Relaxed structures: Pnma Tl2BeF4(001) on I-42d CuInS2(110)

2 cells of Tl2BeF4(001) on 2 of CuInS2(110), with [100] along [1-10]; the film is strained by +2.3% and −3.1% in the plane and +0.6% along its normal. The learned potential PET-MAD placed the film on the substrate, for up to three pairs of terminations. DFT then relaxed up to 6 Å on each side of the interface, with the rest of the substrate held and the rest of the film rigid, and the same atoms of each slab alone.

The interface (16 Be, 24 Cu, 64 F, 24 In, 48 S and 32 Tl atoms), relaxed in r2SCAN+rVV10:
208
Lattice="4.4591 6.3681 0 -9.0945 6.3681 0 0 0 57.6" pbc="T T F"
S 1.046 3.769 7.139
S -1.272 10.137 7.139
S -1.075 0.843 7.263
S -3.393 7.211 7.263
Cu -0.854 2.984 7.94
In -5.427 5.997 7.872
In 1.35 5.997 7.872
Cu -3.172 9.352 7.94
Cu -4.719 3.312 9.121
Cu 2.058 3.312 9.121
S -2.435 3.916 9.209
S -4.753 10.284 9.209
In -9.027 6.399 9.289
In -2.251 6.399 9.289
S -6.765 7.344 9.428
S 0.012 7.344 9.428
S -5.639 4.064 11.114
S 1.138 4.064 11.114
In -1.183 3.179 11.223
Cu -5.688 6.367 11.223
Cu 1.089 6.367 11.223
In -3.501 9.547 11.223
S -3.504 7.072 11.348
S 3.273 7.072 11.348
S -6.908 7.072 13.06
S -0.131 7.072 13.06
Cu 0 0 13.173
In -4.547 3.184 13.173
In 2.229 3.184 13.173
Cu -2.318 6.368 13.173
S -2.231 4.072 13.286
S -4.549 10.441 13.286
S -1.072 0.888 15.004
S -3.39 7.256 15.004
Cu -1.159 3.184 15.116
In -5.706 6.368 15.116
In 1.071 6.368 15.116
Cu -3.477 9.552 15.116
S 1.028 3.888 15.229
S -1.29 10.256 15.229
S -2.36 3.888 16.947
S -4.678 10.256 16.947
In 0 0 17.06
Cu -4.547 3.184 17.06
Cu 2.23 3.184 17.06
In -2.318 6.368 17.06
S -6.778 7.256 17.173
S -0.001 7.257 17.173
S -5.619 4.072 18.89
S 1.157 4.073 18.89
In -1.159 3.184 19.003
Cu -5.706 6.368 19.003
Cu 1.071 6.368 19.003
In -3.477 9.552 19.003
S -3.519 7.072 19.116
S 3.257 7.072 19.116
S -6.908 7.072 20.834
S -0.131 7.072 20.834
Cu 0 0 20.947
In -4.547 3.184 20.947
In 2.23 3.184 20.947
Cu -2.318 6.368 20.947
S -2.231 4.072 21.06
S -4.549 10.441 21.06
S -1.072 0.888 22.777
S -3.39 7.256 22.777
Cu -1.159 3.184 22.89
In -5.706 6.368 22.89
In 1.071 6.368 22.89
Cu -3.477 9.552 22.89
S 1.028 3.888 23.003
S -1.29 10.256 23.003
S -4.709 10.265 24.683
Cu -4.497 3.17 24.818
S -2.308 3.879 24.751
In -2.316 6.359 24.828
In 4.445 6.372 24.838
Cu 2.192 3.218 24.893
S -6.803 7.281 24.942
S 0.011 7.235 24.969
S -5.639 4.15 26.566
In -3.459 9.55 26.701
In -1.037 3.248 26.821
S 1.27 4.097 26.823
S -3.618 7.075 26.832
Cu -5.864 6.437 26.87
Cu 1.01 6.409 26.939
S 3.209 7.135 26.874
Cu -8.719 6.331 28.129
Cu -2.146 6.14 28.21
In 0.117 9.227 28.174
In -6.549 9.328 28.696
S -4.414 10.529 28.729
S -2.287 4.009 28.844
S -0.194 6.955 28.785
S -6.763 6.952 28.885
F 2.251 3.521 30.767
Tl 2.093 6.481 30.937
Tl -2.196 9.414 30.871
F -2.37 6.854 31.425
F -4.626 8.736 31.424
F -0.251 5.334 31.642
Be -5.641 9.802 31.854
Tl -7.615 7.036 32.019
F -5.001 11.184 31.997
Tl -2.892 4.004 32.115
Be -1.031 6.566 32.142
F -0.132 7.828 32.118
F -5.52 5.288 32.249
F -0.985 2.002 32.306
F -6.305 9.325 33.174
F -2.242 9.801 33.51
F -1.469 6.177 33.623
Be -5.86 4.741 33.658
Tl -3.952 7.438 33.656
Be -1.304 1.552 33.759
F 2.217 6.682 33.76
Tl 0.585 4.302 33.981
F -4.528 4.488 34.409
F -6.662 5.82 34.432
F 0.02 1.217 34.488
F -1.971 2.764 34.469
Tl -4.729 11.219 34.781
Tl -0.094 8.136 34.896
Tl -2.378 4.948 36.145
Tl -6.882 8.04 36.087
F 2.3 4.525 36.574
F 0.246 5.958 36.561
F -2.248 7.709 36.574
F -4.301 9.142 36.561
Tl 2.819 7.457 37.125
Tl -1.728 10.641 37.125
F 0.02 3.501 37.15
Be 0.926 4.753 37.245
F -4.527 6.685 37.15
Be -3.621 7.938 37.245
F -3.761 2.921 37.403
F -8.309 6.105 37.403
F 1.21 5.143 38.738
F -3.337 8.327 38.738
Be -3.473 3.309 38.895
Be -8.021 6.494 38.895
F -2.568 4.563 38.994
Tl -0.906 6.97 39.016
F -7.115 7.747 38.994
Tl -5.453 10.154 39.016
F -0.298 0.348 39.571
F -2.792 2.102 39.573
F -4.845 3.532 39.571
F -7.34 5.286 39.573
Tl -0.194 3.148 40.012
Tl -4.742 6.332 40.012
Tl 2.037 6.333 41.253
Tl -2.51 9.517 41.253
F 1.933 3.527 41.692
F -0.561 5.283 41.698
F -2.614 6.712 41.692
F -5.108 8.467 41.698
Tl -3.136 3.784 42.249
Tl -7.684 6.968 42.249
F -0.339 7.746 42.272
F -4.886 10.93 42.272
Be -1.243 6.492 42.371
Be -5.791 9.676 42.371
F -1.014 1.955 42.528
F -5.561 5.139 42.528
F -1.533 6.107 43.864
F -6.08 9.291 43.864
Be -1.303 1.57 44.021
Be -5.851 4.754 44.021
Tl 0.59 4.275 44.142
F 2.25 6.685 44.116
Tl -3.958 7.459 44.142
F -2.297 9.869 44.116
F 0.067 1.347 44.7
F -1.985 2.777 44.698
F -4.48 4.531 44.7
F -6.533 5.961 44.698
Tl -0.121 8.097 45.138
Tl -4.668 11.281 45.138
Tl -2.291 4.999 46.426
Tl -6.838 8.184 46.426
F 2.322 4.551 47.091
F 0.255 5.994 47.094
F -2.225 7.735 47.091
F -4.293 9.178 47.094
Tl 2.804 7.44 47.329
Tl -1.744 10.624 47.329
F -3.662 3.046 47.539
F 0.03 3.478 47.539
F -8.209 6.23 47.539
F -4.518 6.662 47.539
Be 0.917 4.738 47.735
Be -3.63 7.922 47.735
Be -3.416 3.401 49.051
Be -7.963 6.585 49.051
F -2.527 4.662 49.21
F 1.103 5.004 49.248
F -7.074 7.846 49.21
F -3.444 8.188 49.248
Tl -0.796 7.128 49.416
Tl -5.343 10.312 49.416
F -0.266 0.463 49.657
F -2.717 2.171 49.666
F -4.813 3.647 49.657
F -7.265 5.355 49.666
Tl -0.327 2.984 50.365
Tl -4.874 6.168 50.365

The strained slab of Pnma Tl2BeF4(001) alone (16 Be, 64 F and 32 Tl atoms), relaxed in r2SCAN+rVV10:
112
Lattice="4.4591 6.3681 0 -9.0945 6.3681 0 0 0 33.6" pbc="T T F"
Tl -2.408 9.061 6.918
Tl 2.063 5.919 6.968
F 2.084 3.48 7.908
F -2.482 6.681 7.934
F -0.209 5.468 7.999
F -4.662 8.767 7.993
Tl -3.071 3.876 8.18
Tl -7.647 7.071 8.18
F -1.406 1.476 8.357
F -6.005 4.597 8.367
F -0.396 7.988 8.416
F -5.021 11.261 8.466
Be -1.077 6.603 8.582
Be -5.615 9.829 8.578
Be -1.327 1.559 9.902
Be -5.875 4.741 9.904
F -1.294 6.262 10.098
F -5.846 9.444 10.084
F 0.176 1.472 10.33
F -1.867 2.961 10.344
Tl 0.703 4.336 10.318
F -4.361 4.672 10.296
F -6.408 6.154 10.319
Tl -3.847 7.54 10.302
F 2.315 6.8 10.572
F -2.209 10.003 10.637
Tl -0.022 8.246 11.273
Tl -4.577 11.43 11.275
Tl -2.318 4.938 12.424
Tl -6.855 8.11 12.424
F 2.306 4.523 12.968
F 0.253 5.957 12.954
F -2.241 7.707 12.968
F -4.294 9.141 12.954
F 0.026 3.5 13.544
F -4.521 6.684 13.544
Tl 2.825 7.455 13.518
Tl -1.722 10.639 13.518
Be 0.933 4.752 13.638
Be -3.614 7.936 13.638
F -3.755 2.92 13.797
F -8.302 6.104 13.797
F 1.217 5.142 15.131
F -3.33 8.326 15.131
Be -3.467 3.308 15.289
Be -8.014 6.492 15.289
F -2.561 4.561 15.387
Tl -0.899 6.968 15.409
F -7.109 7.746 15.387
Tl -5.447 10.153 15.409
F -0.291 0.347 15.964
F -2.786 2.101 15.966
F -4.839 3.531 15.964
F -7.333 5.285 15.966
Tl -0.188 3.147 16.405
Tl -4.735 6.331 16.405
Tl 2.043 6.332 17.647
Tl -2.504 9.516 17.647
F 1.939 3.526 18.085
F -0.555 5.282 18.091
F -2.608 6.71 18.085
F -5.102 8.466 18.091
Tl -3.13 3.783 18.643
Tl -7.677 6.967 18.643
F -0.332 7.745 18.665
F -4.88 10.929 18.665
Be -1.237 6.49 18.764
Be -5.784 9.675 18.764
F -1.008 1.954 18.922
F -5.555 5.137 18.922
F -1.526 6.106 20.257
F -6.073 9.29 20.257
Be -1.297 1.569 20.415
Be -5.844 4.753 20.415
Tl 0.596 4.274 20.536
F 2.257 6.683 20.51
Tl -3.951 7.458 20.536
F -2.29 9.867 20.51
F 0.073 1.345 21.093
F -1.979 2.775 21.091
F -4.474 4.529 21.093
F -6.526 5.959 21.091
Tl -0.115 8.096 21.532
Tl -4.662 11.28 21.532
Tl -2.284 4.998 22.82
Tl -6.831 8.182 22.82
F 2.328 4.549 23.485
F 0.261 5.993 23.487
F -2.219 7.733 23.485
F -4.286 9.177 23.487
Tl 2.81 7.439 23.723
Tl -1.737 10.623 23.723
F -3.655 3.044 23.933
F 0.036 3.477 23.932
F -8.203 6.229 23.933
F -4.511 6.661 23.932
Be 0.924 4.737 24.128
Be -3.624 7.921 24.128
Be -3.409 3.4 25.445
Be -7.957 6.584 25.445
F -2.52 4.66 25.604
F 1.11 5.003 25.641
F -7.068 7.844 25.604
F -3.437 8.187 25.641
Tl -0.79 7.127 25.809
Tl -5.337 10.311 25.809
F -0.259 0.462 26.051
F -2.711 2.17 26.059
F -4.806 3.646 26.051
F -7.258 5.354 26.059
Tl -0.321 2.983 26.758
Tl -4.868 6.167 26.758
